Relaxed crystal structures

Y2O3 (C2/m), relaxed in PBE0:
{"group": "C2/m", "cell": {"a": 13.936, "b": 3.48, "c": 8.595, "beta": 100.3}, "sites": [["Y", "4i", 0.1355, 0, 0.4878], ["Y", "4i", 0.1908, 0, 0.137], ["Y", "4i", 0.4675, 0, 0.1863], ["O", "2a", 0, 0, 0], ["O", "4i", 0.0293, 0, 0.6572], ["O", "4i", 0.293, 0, 0.3773], ["O", "4i", 0.3254, 0, 0.0303], ["O", "4i", 0.3725, 0, 0.718]]}

CaY2O4 (Fd-3m), relaxed in PBE0:
{"group": "Fd-3m", "origin": 2, "cell": {"a": 9.588}, "sites": [["Ca", "8a", 0.125, 0.125, 0.125], ["Y", "16d", 0.5, 0.5, 0.5], ["O", "32e", 0.2632, 0.2632, 0.2632]]}

CaY2O4 (Pnma), relaxed in PBE0:
{"group": "Pnma", "cell": {"a": 9.821, "b": 3.36, "c": 11.722}, "sites": [["Ca", "4c", 0.7567, 0.25, 0.6458], ["Y", "4c", 0.4259, 0.25, 0.1129], ["Y", "4c", 0.4181, 0.25, 0.6127], ["O", "4c", 0.2165, 0.25, 0.1845], ["O", "4c", 0.1344, 0.25, 0.4817], ["O", "4c", 0.4973, 0.25, 0.7893], ["O", "4c", 0.4239, 0.25, 0.4182]]}

Y3GaO6 (Cmc21), relaxed in PBE0:
{"group": "Cmc2_1", "cell": {"a": 8.833, "b": 11.089, "c": 5.393}, "sites": [["Y", "4a", 0, 0.1021, 0], ["Y", "8b", 0.1936, 0.3945, 0.0462], ["Ga", "4a", 0, 0.3066, 0.579], ["O", "4a", 0, 0.2856, 0.2417], ["O", "4a", 0, 0.4595, 0.7231], ["O", "8b", 0.1573, 0.2357, 0.7568], ["O", "8b", 0.1605, 0.0165, 0.274]]}

BaCa2Y6O12 (P-6), relaxed in PBE0:
{"group": "P-6", "cell": {"a": 10.198, "c": 3.372}, "sites": [["Ba", "1a", 0, 0, 0], ["Ca", "1c", "1/3", "2/3", 0], ["Ca", "1f", "2/3", "1/3", 0.5], ["Y", "3j", 0.0015, 0.3484, 0], ["Y", "3k", 0.3473, 0.3464, 0.5], ["O", "3j", 0.1117, 0.8051, 0], ["O", "3j", 0.5289, 0.3931, 0], ["O", "3k", 0.131, 0.5262, 0.5], ["O", "3k", 0.2789, 0.0987, 0.5]]}

BaY2O4 (Pnma), relaxed in PBE0:
{"group": "Pnma", "cell": {"a": 10.39, "b": 3.445, "c": 12.102}, "sites": [["Ba", "4c", 0.7534, 0.25, 0.6487], ["Y", "4c", 0.4219, 0.25, 0.1089], ["Y", "4c", 0.427, 0.25, 0.6113], ["O", "4c", 0.2091, 0.25, 0.1596], ["O", "4c", 0.1158, 0.25, 0.4815], ["O", "4c", 0.5187, 0.25, 0.7833], ["O", "4c", 0.4288, 0.25, 0.426]]}

Y2Hf2O7 (Fd-3m), relaxed in PBE0:
{"group": "Fd-3m", "origin": 2, "cell": {"a": 10.451}, "sites": [["Y", "16c", 0, 0, 0], ["Hf", "16d", 0.5, 0.5, 0.5], ["O", "8a", 0.125, 0.125, 0.125], ["O", "48f", 0.4116, 0.125, 0.125]]}
